Relaxed surfaces of HfMgAg2O4 (C2/c)

Miller indices refer to the conventional cell with roughly a = 13.0 Å, b = 6.4 Å, c = 5.5 Å, beta = 106.7°. A slab's termination, or an adsorbate's site, needn't be the most stable one. Unless it was free, the lattice is the bulk crystal's, which may come from another functional.

A (11-1) slab (12 Ag, 6 Hf, 6 Mg and 24 O atoms), relaxed in r2SCAN:
48
Lattice="7.2361 0 0 -3.0589 7.2573 0 0 0 26.8301" pbc="T T F"
O 4.557 5.891 7.584
Ag -0.799 5.031 7.86
O 1.077 4.163 8.006
Mg 2.823 5.058 7.999
O 1.87 1.293 8.636
Hf 0.237 0.105 8.939
Ag 3.679 0.323 8.934
O 2.471 6.7 9.054
Hf 1.41 3.035 9.626
O 3.248 3.974 9.629
O -0.375 1.923 9.895
Ag 5.051 2.972 9.853
O -2.575 6.603 10.718
Ag -0.78 5.591 10.925
Mg 2.795 5.633 10.887
O 1.005 4.557 11.071
O 1.833 2.053 11.58
Mg -0.008 1.02 11.894
Ag 3.634 1.02 11.863
O 2.365 7.254 12.118
O 3.223 4.68 12.726
Hf 1.405 3.577 12.918
Ag 5.029 3.636 12.902
O -0.401 2.643 13.104
O 0.434 0.067 13.726
Ag -0.819 6.332 13.928
Hf 2.805 6.391 13.912
O 0.987 5.287 14.104
O 1.845 2.714 14.712
Mg 0.041 1.69 14.936
Ag 3.635 1.69 14.968
O 5.436 0.657 15.25
O 3.205 5.41 15.759
Mg 1.415 4.334 15.943
Ag 4.991 4.376 15.905
O -0.45 3.365 16.112
O 0.408 0.787 16.935
Ag -0.841 6.995 16.977
O 0.962 5.993 17.201
Hf 2.8 6.932 17.204
O 1.739 3.268 17.776
Ag 3.59 2.387 17.896
Hf -0.204 2.605 17.891
O 5.399 1.417 18.194
Mg 1.387 4.909 18.832
O 3.133 5.804 18.824
Ag 5.01 4.936 18.97
O -0.347 4.076 19.246

A (001) slab (8 Ag, 4 Hf, 4 Mg and 16 O atoms), relaxed in r2SCAN:
32
Lattice="6.3359 0 0 -3.1679 6.5058 0 0 0 24.0443" pbc="T T F"
O -2.402 6.411 7.607
O 0.765 6.355 7.593
Ag 3.961 4.395 8.143
Hf 5.483 0.895 8.212
Mg 2.379 0.957 8.184
Ag 0.747 4.386 8.166
O 4.002 2.349 8.548
O 0.736 2.357 8.635
O 2.355 0.712 10.2
O 5.556 0.695 10.195
Hf 0.889 2.038 10.688
Mg 3.935 1.988 10.678
Ag -0.795 5.211 10.726
Ag 2.398 5.194 10.77
O -0.77 3.197 11.313
O 2.39 3.211 11.305
O 0.77 1.486 12.732
O 3.946 1.472 12.74
Ag -2.373 5.978 13.319
Ag 0.77 5.995 13.275
Hf -0.889 2.645 13.357
Mg 2.401 2.695 13.366
O 0.78 3.988 13.849
O 3.981 3.971 13.844
O -0.736 2.326 15.41
O 2.334 2.334 15.496
Hf 0.853 3.788 15.833
Ag 2.375 0.287 15.902
Ag 5.589 0.297 15.878
Mg 3.957 3.726 15.86
O -0.766 4.777 16.437
O 2.403 4.834 16.451

A (22-1) slab (16 Ag, 8 Hf, 8 Mg and 32 O atoms), relaxed in r2SCAN:
64
Lattice="7.2361 0 0 -1.6554 11.3532 0 0 0 24.1286" pbc="T T F"
O 4.678 5.668 7.621
O -1.213 8.481 7.587
O 0.175 11.337 7.591
O 3.292 2.817 7.675
Ag 1.996 10.504 8.146
Mg 1.677 1.902 8.178
Ag 5.012 1.948 8.208
Mg 3.023 4.664 8.188
Ag 6.438 4.757 8.176
Ag 0.6 7.609 8.174
Hf -1.422 10.396 8.235
Hf 4.332 7.481 8.284
O 3.843 9.592 8.536
O 2.44 6.784 8.603
O 6.826 0.989 8.679
O 1.021 3.882 8.656
O 3.201 4.634 10.236
O 4.624 7.449 10.22
O -1.193 10.266 10.199
O 1.777 1.738 10.256
Hf 1.416 3.782 10.633
Mg 2.754 6.577 10.716
Hf -0.122 0.939 10.78
Ag 3.609 0.856 10.755
Ag 4.999 3.765 10.757
Ag -0.821 6.568 10.81
Ag 0.617 9.361 10.788
Mg 4.132 9.403 10.775
O 6.813 2.886 11.305
O 3.753 11.338 11.319
O 0.967 5.679 11.377
O 2.394 8.501 11.383
O 0.413 0.68 12.745
O 1.84 3.502 12.751
O 3.23 6.295 12.824
O 4.634 9.196 12.809
Ag 3.628 2.613 13.319
Hf 2.929 8.242 13.349
Ag 0.535 11.173 13.34
Mg 0.053 2.604 13.413
Ag 5.044 5.416 13.371
Ag -0.802 8.325 13.374
Mg 4.256 11.131 13.354
Hf 1.391 5.399 13.496
O 5.419 1.732 13.908
O -0.394 4.547 13.892
O 1.03 7.443 13.872
O 2.345 10.269 13.929
O 3.217 8.192 15.45
O 0.367 2.397 15.526
O 1.786 5.298 15.473
O 4.545 10.942 15.592
Hf 5.711 1.7 15.845
Mg -0.216 4.517 15.94
Ag 5.031 7.233 15.92
Hf 2.574 10.138 15.893
Ag 2.207 1.572 15.955
Ag 3.605 4.424 15.953
Mg 1.13 7.278 15.951
Ag -0.845 10.03 15.983
O 4.02 0.7 16.542
O 5.365 3.512 16.508
O -0.485 6.364 16.454
O 0.977 9.197 16.537

A (22-3) slab (28 Ag, 14 Hf, 14 Mg and 56 O atoms), relaxed in r2SCAN:
112
Lattice="7.2361 0 0 -3.344 18.9036 0 0 0 26.1269" pbc="T T F"
O 1.747 0.862 7.532
O 2.164 17.915 7.521
O 1.062 3.826 7.616
Ag -0.812 4.738 7.648
O 4.542 5.639 7.556
Ag 0.268 18.775 7.639
Mg 2.792 4.772 7.773
Hf 3.907 18.738 7.843
Hf 1.483 2.407 8.956
O 6.841 1.274 9.1
O 3.25 3.352 9.129
O 5.242 10.936 9.12
Ag 5.035 2.332 9.244
O 2.446 6.115 9.163
Hf 4.405 6.808 9.198
Ag 0.606 7.033 9.242
O -1.209 8.016 9.166
Ag 3.36 11.808 9.205
O 1.487 12.674 9.151
O 0.688 15.58 9.245
Mg 2.285 16.673 9.243
O -2.953 17.48 9.218
Ag -1.089 16.535 9.311
Mg -0.253 11.812 9.36
O 3.767 8.347 10.502
Hf 5.545 9.541 10.506
Hf 1.156 14.082 10.547
O 1.83 1.036 10.64
O 1.002 3.578 10.654
Mg 2.769 4.725 10.731
Ag 1.97 9.42 10.7
O 0.146 10.403 10.721
O -0.685 13.178 10.732
O 2.956 15.253 10.675
Ag -0.78 4.65 10.754
O 4.644 5.667 10.765
Ag -2.488 14.177 10.775
O 2.1 17.905 10.819
Ag 0.291 18.89 10.76
Mg -3.32 18.828 10.863
Ag 0.545 7.097 12.246
O -1.265 8.146 12.199
O 5.097 10.703 12.219
O 1.572 12.897 12.237
O 6.85 1.31 12.301
Hf 1.409 2.248 12.294
Ag 5.032 2.308 12.306
O 3.221 3.377 12.316
O 2.331 6.012 12.286
Mg 4.149 7.093 12.258
Mg -0.222 11.843 12.306
Ag 3.324 11.822 12.256
O 0.753 15.478 12.276
Ag -1.067 16.492 12.347
Hf 2.543 16.516 12.326
O -2.869 17.532 12.349
O 1.88 1.023 13.841
O 0.989 3.658 13.811
Ag -0.821 4.728 13.821
Hf 2.801 4.787 13.833
O 4.596 5.726 13.825
O 3.735 8.407 13.778
Ag 1.934 9.447 13.78
Hf 5.559 9.423 13.801
Mg 1.088 14.096 13.821
O 0.113 10.46 13.851
O -0.705 13.042 13.89
Ag -2.458 14.116 13.871
O 3.006 15.236 13.908
O 2.131 17.793 13.928
Mg -3.282 18.845 13.869
Ag 0.321 18.842 13.881
Mg 4.186 7.11 15.264
O -1.234 8.034 15.308
O 6.802 1.369 15.362
Mg 1.441 2.31 15.396
Ag 4.99 2.385 15.373
Ag 0.575 7.048 15.367
Ag 3.354 11.762 15.352
O 1.551 12.76 15.395
O 0.72 15.536 15.406
Ag -1.104 16.519 15.427
O 3.209 3.458 15.473
O 2.38 6 15.487
O 5.147 10.686 15.452
Hf -0.289 11.857 15.58
Hf 2.558 16.398 15.62
O -2.901 17.592 15.625
Ag 1.955 9.404 16.816
Mg 1.119 14.127 16.767
Ag 3.604 0.003 16.885
Hf 7.041 0.227 16.929
Ag -0.825 4.703 16.883
O 3.82 8.459 16.909
Mg -1.418 9.266 16.884
O 0.178 10.359 16.882
Ag -2.494 14.131 16.922
O 1.764 0.92 16.964
O 0.961 3.683 16.998
O 4.605 5.761 17.027
O -0.62 13.265 16.976
O 2.861 15.003 17.006
O 2.075 17.923 16.961
Hf 2.727 4.628 17.171
Hf 4.196 7.2 18.284
Mg 1.418 2.263 18.354
Ag 5.023 2.297 18.479
O 3.148 3.209 18.511
Ag 0.598 7.164 18.488
O 6.904 1.397 18.571
O 2.463 6.173 18.595
O -1.298 8.024 18.606
